Relaxed crystal structures

PtGeIr2S4 (Cc), relaxed in r2SCAN:
{"group": "Cc", "cell": {"a": 14.699, "b": 5.993, "c": 6.024, "beta": 92.4}, "sites": [["Ir", "4a", 0.063, 0.248, 0.976], ["Ir", "4a", 0.9376, 0.7499, 0.0302], ["Pt", "4a", 0.2504, 0.2548, 0.504], ["Ge", "4a", 0.2934, 0.3678, 0.893], ["S", "4a", 0.2052, 0.1325, 0.1], ["S", "4a", 0.1032, 0.392, 0.622], ["S", "4a", 0.9058, 0.6094, 0.3845], ["S", "4a", -0.0013, 0.9549, 0.7527]]}

GeOs2SiS4 (P1), relaxed in r2SCAN:
{"group": "P1", "cell": {"a": 7.136, "b": 7.123, "c": 7.137, "alpha": 109.22, "beta": 109.91, "gamma": 109.68}, "sites": [["Os", "1a", 0.5, 0.5, 0.5], ["Os", "1a", 0.47, -0.0169, -0.0245], ["Os", "1a", -0.0395, 0.486, -0.0319], ["Os", "1a", -0.031, -0.021, 0.481], ["Si", "1a", 0.4534, 0.1248, 0.3215], ["Si", "1a", 0.4788, 0.8422, 0.6244], ["S", "1a", 0.1799, 0.8434, 0.327], ["S", "1a", 0.7605, 0.1266, 0.6246], ["Ge", "1a", 0.3157, 0.4725, 0.126], ["S", "1a", 0.6335, 0.505, 0.8329], ["S", "1a", 0.3031, 0.1752, 0.8368], ["S", "1a", 0.6236, 0.7922, 0.1296], ["Ge", "1a", 0.1159, 0.3285, 0.4581], ["S", "1a", 0.8259, 0.6523, 0.5011], ["S", "1a", 0.8278, 0.3128, 0.1621], ["S", "1a", 0.1194, 0.6364, 0.7803]]}

PtGa2GeS4 (P1), relaxed in r2SCAN:
{"group": "P1", "cell": {"a": 5.015, "b": 6.156, "c": 5.737, "alpha": 85.62, "beta": 70.47, "gamma": 68.03}, "sites": [["Pt", "1a", 0, 0, 0], ["Ge", "1a", 0.1584, 0.3205, 0.0241], ["Ga", "1a", 0.3384, 0.762, 0.2256], ["Ga", "1a", 0.6262, 0.1156, 0.4152], ["S", "1a", 0.8432, 0.6808, 0.9491], ["S", "1a", 0.6377, 0.2662, 0.7679], ["S", "1a", 0.3994, 0.8549, 0.5771], ["S", "1a", 0.2065, 0.4369, 0.3682]]}

Sn2GeOsS4 (P1), relaxed in r2SCAN:
{"group": "P1", "cell": {"a": 5.235, "b": 6.36, "c": 5.813, "alpha": 86.74, "beta": 71.75, "gamma": 68.52}, "sites": [["Os", "1a", 0, 0, 0], ["Ge", "1a", 0.1562, 0.306, 0.0336], ["Sn", "1a", 0.356, 0.7538, 0.2141], ["Sn", "1a", 0.636, 0.1128, 0.4287], ["S", "1a", 0.8772, 0.6726, 0.9563], ["S", "1a", 0.6418, 0.2582, 0.8125], ["S", "1a", 0.3882, 0.8489, 0.6145], ["S", "1a", 0.1856, 0.431, 0.3912]]}

Sn2GeOsS4 (P1), relaxed in r2SCAN:
{"group": "P1", "cell": {"a": 5.263, "b": 6.506, "c": 5.687, "alpha": 84.22, "beta": 72.22, "gamma": 68.51}, "sites": [["Os", "1a", 0, 0, 0], ["Sn", "1a", 0.1494, 0.3318, 0.028], ["Ge", "1a", 0.3337, 0.7844, 0.2185], ["Sn", "1a", 0.6443, 0.1128, 0.4242], ["S", "1a", 0.8198, 0.7145, 0.9693], ["S", "1a", 0.6721, 0.265, 0.7875], ["S", "1a", 0.368, 0.8664, 0.5982], ["S", "1a", 0.227, 0.4628, 0.3925]]}

Sn2GeOsS4 (P1), relaxed in r2SCAN:
{"group": "P1", "cell": {"a": 5.315, "b": 6.637, "c": 5.596, "alpha": 82.95, "beta": 70.1, "gamma": 68.8}, "sites": [["Os", "1a", 0, 0, 0], ["Sn", "1a", 0.1658, 0.3174, 0.0172], ["Sn", "1a", 0.3565, 0.7669, 0.2257], ["Ge", "1a", 0.6531, 0.105, 0.408], ["S", "1a", 0.8689, 0.699, 0.9519], ["S", "1a", 0.6904, 0.2384, 0.7544], ["S", "1a", 0.405, 0.8727, 0.6126], ["S", "1a", 0.2569, 0.4172, 0.395]]}

Sn2GeRuS4 (P1), relaxed in r2SCAN:
{"group": "P1", "cell": {"a": 5.311, "b": 6.629, "c": 5.611, "alpha": 83.12, "beta": 70, "gamma": 68.69}, "sites": [["Ru", "1a", 0, 0, 0], ["Sn", "1a", 0.1629, 0.3169, 0.0196], ["Sn", "1a", 0.3558, 0.7686, 0.2235], ["Ge", "1a", 0.6545, 0.1058, 0.4083], ["S", "1a", 0.869, 0.698, 0.9527], ["S", "1a", 0.6847, 0.241, 0.755], ["S", "1a", 0.4053, 0.875, 0.6095], ["S", "1a", 0.2578, 0.4186, 0.3932]]}

Sn2GeRuS4 (P1), relaxed in HSEsol:
{"group": "P1", "cell": {"a": 5.244, "b": 6.544, "c": 5.529, "alpha": 82.98, "beta": 70.06, "gamma": 68.66}, "sites": [["Ru", "1a", 0, 0, 0], ["Sn", "1a", 0.1642, 0.317, 0.0219], ["Sn", "1a", 0.3565, 0.7675, 0.2268], ["Ge", "1a", 0.6549, 0.1057, 0.4119], ["S", "1a", 0.8688, 0.698, 0.9548], ["S", "1a", 0.6864, 0.2422, 0.7592], ["S", "1a", 0.4054, 0.8742, 0.6143], ["S", "1a", 0.2555, 0.4184, 0.3996]]}

FeSn2GeS4 (P1), relaxed in r2SCAN:
{"group": "P1", "cell": {"a": 5.261, "b": 6.557, "c": 5.494, "alpha": 82.25, "beta": 69.43, "gamma": 68.87}, "sites": [["Fe", "1a", 0, 0, 0], ["Sn", "1a", 0.1603, 0.316, 0.0188], ["Sn", "1a", 0.3492, 0.774, 0.2263], ["Ge", "1a", 0.6648, 0.1011, 0.4091], ["S", "1a", 0.873, 0.7092, 0.9619], ["S", "1a", 0.6969, 0.2327, 0.7646], ["S", "1a", 0.3937, 0.8774, 0.625], ["S", "1a", 0.2631, 0.4147, 0.4]]}

Sn2GeRuS4 (Cmc21), relaxed in r2SCAN:
{"group": "Cmc2_1", "cell": {"a": 7.34, "b": 12.068, "c": 8.561}, "sites": [["Ru", "4a", 0, 0.3516, 0], ["Ge", "4a", 0, 0.4761, 0.3646], ["Sn", "8b", 0.2494, 0.2296, 0.3233], ["S", "4a", 0, 0.1711, 0.1373], ["S", "8b", 0.2242, 0.4161, 0.1884], ["S", "4a", 0, 0.3111, 0.519]]}

Sn3RuS4 (P63mc), relaxed in r2SCAN:
{"group": "P6_3mc", "cell": {"a": 7.331, "c": 8.752}, "sites": [["Ru", "2b", "1/3", "2/3", 0], ["Sn", "6c", 0.4981, 0.5019, 0.3384], ["S", "6c", 0.1778, 0.8222, 0.1664], ["S", "2b", "1/3", "2/3", 0.5187]]}

Sn2GeRuS4 (P1), relaxed in r2SCAN:
{"group": "P1", "cell": {"a": 5.692, "b": 5.822, "c": 5.754, "alpha": 75.55, "beta": 77.17, "gamma": 77.35}, "sites": [["Ru", "1a", 0, 0, 0], ["Ge", "1a", 0.2764, 0.7772, 0.2742], ["Sn", "1a", 0.2899, 0.305, 0.8025], ["Sn", "1a", 0.7941, 0.2822, 0.2895], ["S", "1a", 0.7427, 0.27, 0.7302], ["S", "1a", 0.7038, 0.7294, 0.1301], ["S", "1a", 0.2364, 0.7546, 0.6982], ["S", "1a", 0.3131, 0.3569, 0.3269]]}

Sn2GeRuS4 (Cc), relaxed in r2SCAN:
{"group": "Cc", "cell": {"a": 20.005, "b": 5.593, "c": 10.133, "beta": 141.69}, "sites": [["Ru", "4a", 0, -0.0083, 0], ["Sn", "4a", 0.1159, 0.2754, 0.0439], ["Ge", "4a", 0.9562, 0.3084, 0.0803], ["Sn", "4a", 0.8449, 0.1553, 0.6108], ["S", "4a", 0.0666, 0.7032, 0.935], ["S", "4a", 0.8891, 0.6974, 0.9437], ["S", "4a", 0.1568, 0.7968, 0.3705], ["S", "4a", 0.7927, 0.2393, 0.9395]]}

Sn2GeRuS4 (Cc), relaxed in r2SCAN:
{"group": "Cc", "cell": {"a": 19.644, "b": 5.706, "c": 10.051, "beta": 141.93}, "sites": [["Ru", "4a", 0, -0.0177, 0], ["Ge", "4a", 0.1088, 0.2532, 0.0414], ["Sn", "4a", 0.9562, 0.3305, 0.0826], ["Sn", "4a", 0.8373, 0.1338, 0.6038], ["S", "4a", 0.0702, 0.6575, 0.9613], ["S", "4a", 0.8739, 0.7233, 0.9228], ["S", "4a", 0.1547, 0.8158, 0.3912], ["S", "4a", 0.7719, 0.2448, 0.9147]]}

PdIn2GeS4 (P1), relaxed in r2SCAN:
{"group": "P1", "cell": {"a": 5.418, "b": 6.657, "c": 5.667, "alpha": 80.33, "beta": 67.47, "gamma": 68.16}, "sites": [["Pd", "1a", 0, 0, 0], ["In", "1a", 0.1631, 0.3208, 0.0186], ["In", "1a", 0.3624, 0.7624, 0.2298], ["Ge", "1a", 0.6493, 0.1174, 0.4151], ["S", "1a", 0.8658, 0.6949, 0.948], ["S", "1a", 0.6796, 0.2484, 0.7409], ["S", "1a", 0.4116, 0.8784, 0.6077], ["S", "1a", 0.2629, 0.4106, 0.388]]}
